Relaxed structures: I4/mmm Sr4As2O(001) on P21 HfZrO4(001) [ferroelectric hafnia (100)]

1 cell of Sr4As2O(001) on 1 of HfZrO4(001), with [100] along [100]; the film is strained by +4.6% and +4.1% in the plane and −1.8% along its normal. The learned potential PET-MAD placed the film on the substrate, for up to three pairs of terminations. DFT then relaxed up to 6 Å on each side of the interface, with the rest of the substrate held and the rest of the film rigid, and the same atoms of each slab alone.

The interface (6 As, 8 Hf, 35 O, 12 Sr and 8 Zr atoms), relaxed in r2SCAN+rVV10:
69
Lattice="5.0394 0 0 0 5.0603 0 0 0 57.6" pbc="T T F"
O 5.006 1.251 6.837
O 2.551 3.938 7.011
Zr 3.819 2.526 7.795
Zr 1.22 0.051 7.945
O 2.286 1.614 8.648
O 4.958 3.786 8.918
O 4.916 1.265 9.441
O 2.312 4.186 9.765
Hf 1.201 2.529 10.372
Hf 3.86 0.02 10.69
O 2.828 1.747 11.266
O 0.189 3.791 11.675
O 0.182 1.266 11.992
O 2.894 4.362 12.478
Zr 3.859 2.51 13.009
Zr 1.175 5.04 13.339
O 2.14 1.832 13.87
O 4.842 3.784 14.412
O 4.833 1.252 14.582
O 2.173 4.335 15.108
Hf 1.164 2.516 15.63
Hf 3.871 5.046 15.965
O 2.862 1.805 16.487
O 0.202 3.782 17.013
O 0.193 1.254 17.182
O 2.895 4.362 17.725
Zr 3.86 2.51 18.256
Zr 1.176 5.04 18.586
O 2.141 1.832 19.116
O 4.843 3.784 19.659
O 4.834 1.252 19.829
O 2.174 4.335 20.354
Hf 1.165 2.516 20.876
Hf 3.872 5.046 21.212
O 2.863 1.805 21.734
O 0.175 3.792 22.174
O 0.174 1.222 22.586
O 2.858 4.288 22.975
Zr 3.828 2.567 23.512
Zr 1.194 4.994 23.907
O 2.391 1.538 24.462
O 0.234 3.385 24.663
O 0.092 0.811 25.669
O 2.659 3.999 25.773
Hf 1.401 2.411 26.141
Hf 3.923 4.912 27.008
O 2.562 1.38 27.378
O 0.231 3.376 27.429
Sr 1.414 2.377 29.422
As 3.91 4.925 29.916
O 1.4 2.386 32.121
Sr 3.921 2.387 32.088
Sr 1.399 4.916 32.086
As 3.92 4.916 34.198
Sr 1.401 2.386 34.811
Sr 3.92 4.916 37.285
As 1.4 2.385 37.899
Sr 3.919 2.386 40.047
Sr 1.401 4.915 40.049
O 3.92 4.916 40.048
As 1.4 2.386 42.198
Sr 3.92 4.916 42.812
Sr 1.401 2.386 45.285
As 3.92 4.915 45.9
Sr 3.92 2.385 48.081
Sr 1.398 4.917 48.081
O 1.4 2.385 48.173
As 3.915 4.908 50.221
Sr 1.405 2.397 50.726

The strained slab of I4/mmm Sr4As2O(001) alone (6 As, 3 O and 12 Sr atoms), relaxed in r2SCAN+rVV10:
21
Lattice="5.0394 0 0 0 5.0603 0 0 0 34.56" pbc="T T F"
Sr 1.422 2.366 6.628
As 3.934 4.884 7.122
O 1.417 2.358 9.163
Sr 3.937 2.357 9.253
Sr 1.416 4.889 9.252
As 3.937 4.888 11.429
Sr 1.418 2.358 12.042
Sr 3.938 4.888 14.516
As 1.417 2.357 15.13
Sr 3.937 2.358 17.278
Sr 1.418 4.887 17.28
O 3.937 4.889 17.279
As 1.417 2.358 19.429
Sr 3.938 4.888 20.043
Sr 1.418 2.358 22.516
As 3.937 4.888 23.131
Sr 3.937 2.357 25.312
Sr 1.415 4.889 25.312
O 1.418 2.357 25.404
As 3.933 4.88 27.451
Sr 1.422 2.369 27.957

The interface (6 As, 8 Hf, 35 O, 12 Sr and 8 Zr atoms), relaxed in r2SCAN+rVV10:
69
Lattice="5.0394 0 0 0 5.0603 0 0 0 57.6" pbc="T T F"
O 0.007 1.216 6.823
O 2.485 3.902 7.013
Hf 1.207 2.496 7.752
Hf 3.809 0.032 7.935
O 2.71 1.572 8.619
O 0.101 3.769 8.86
O 0.096 1.246 9.406
O 2.776 4.206 9.748
Zr 3.832 2.51 10.363
Zr 1.189 0.005 10.654
O 2.172 1.769 11.244
O 4.861 3.786 11.678
O 4.843 1.26 11.982
O 2.172 4.335 12.46
Hf 1.163 2.516 12.982
Hf 3.87 5.046 13.318
O 2.861 1.805 13.84
O 0.201 3.782 14.365
O 0.192 1.254 14.535
O 2.894 4.362 15.078
Zr 3.859 2.51 15.608
Zr 1.175 5.04 15.938
O 2.14 1.832 16.469
O 4.842 3.784 17.012
O 4.833 1.252 17.182
O 2.173 4.335 17.707
Hf 1.164 2.516 18.229
Hf 3.871 5.046 18.565
O 2.862 1.805 19.086
O 0.202 3.782 19.612
O 0.193 1.254 19.782
O 2.895 4.362 20.325
Zr 3.86 2.51 20.855
Zr 1.176 5.04 21.185
O 2.141 1.832 21.716
O 4.885 3.777 22.156
O 4.855 1.211 22.613
O 2.22 4.283 22.963
Hf 1.199 2.578 23.463
Hf 3.825 5.022 23.94
O 2.649 1.602 24.44
O 4.89 3.458 24.664
O 4.961 0.864 25.643
O 2.498 4.141 25.743
Zr 3.682 2.476 26.134
Zr 1.16 4.975 26.982
O 2.488 1.488 27.391
O 4.863 3.425 27.444
Sr 3.667 2.442 29.435
As 1.186 4.983 29.933
Sr 1.17 2.443 32.105
O 3.691 2.444 32.142
Sr 3.694 4.974 32.102
As 1.172 4.972 34.218
Sr 3.692 2.442 34.831
Sr 1.172 4.972 37.305
As 3.691 2.441 37.919
Sr 1.171 2.442 40.067
O 1.172 4.972 40.068
Sr 3.692 4.971 40.069
As 3.692 2.442 42.218
Sr 1.172 4.972 42.832
Sr 3.692 2.442 45.306
As 1.172 4.971 45.92
Sr 1.172 2.44 48.101
Sr 3.689 4.973 48.101
O 3.692 2.44 48.193
As 1.167 4.964 50.241
Sr 3.696 2.452 50.746
